Relaxed crystal structures

Hf5Ge3 (P63/mcm), relaxed in r2SCAN+rVV10:
{"group": "P6_3/mcm", "cell": {"a": 7.936, "c": 5.509}, "sites": [["Hf", "4d", "1/3", "2/3", 0], ["Hf", "6g", 0.2521, 0, 0.25], ["Ge", "6g", 0.6106, 0, 0.25]]}

Y5Pt3 (P63/mcm), relaxed in r2SCAN+rVV10:
{"group": "P6_3/mcm", "cell": {"a": 8.421, "c": 6.139}, "sites": [["Y", "4d", "1/3", "2/3", 0], ["Y", "6g", 0.2472, 0, 0.25], ["Pt", "6g", 0.6048, 0, 0.25]]}

Y5Tl3 (P63/mcm), relaxed in r2SCAN+rVV10:
{"group": "P6_3/mcm", "cell": {"a": 8.967, "c": 6.636}, "sites": [["Y", "4d", "1/3", "2/3", 0], ["Y", "6g", 0.2381, 0, 0.25], ["Tl", "6g", 0.5983, 0, 0.25]]}

Y5Al3 (P63/mcm), relaxed in r2SCAN+rVV10:
{"group": "P6_3/mcm", "cell": {"a": 8.867, "c": 6.414}, "sites": [["Y", "4d", "1/3", "2/3", 0], ["Y", "6g", 0.241, 0, 0.25], ["Al", "6g", 0.5976, 0, 0.25]]}

Y5Hg3 (P63/mcm), relaxed in r2SCAN+rVV10:
{"group": "P6_3/mcm", "cell": {"a": 8.934, "c": 6.31}, "sites": [["Y", "4d", "1/3", "2/3", 0], ["Y", "6g", 0.2424, 0, 0.25], ["Hg", "6g", 0.6006, 0, 0.25]]}
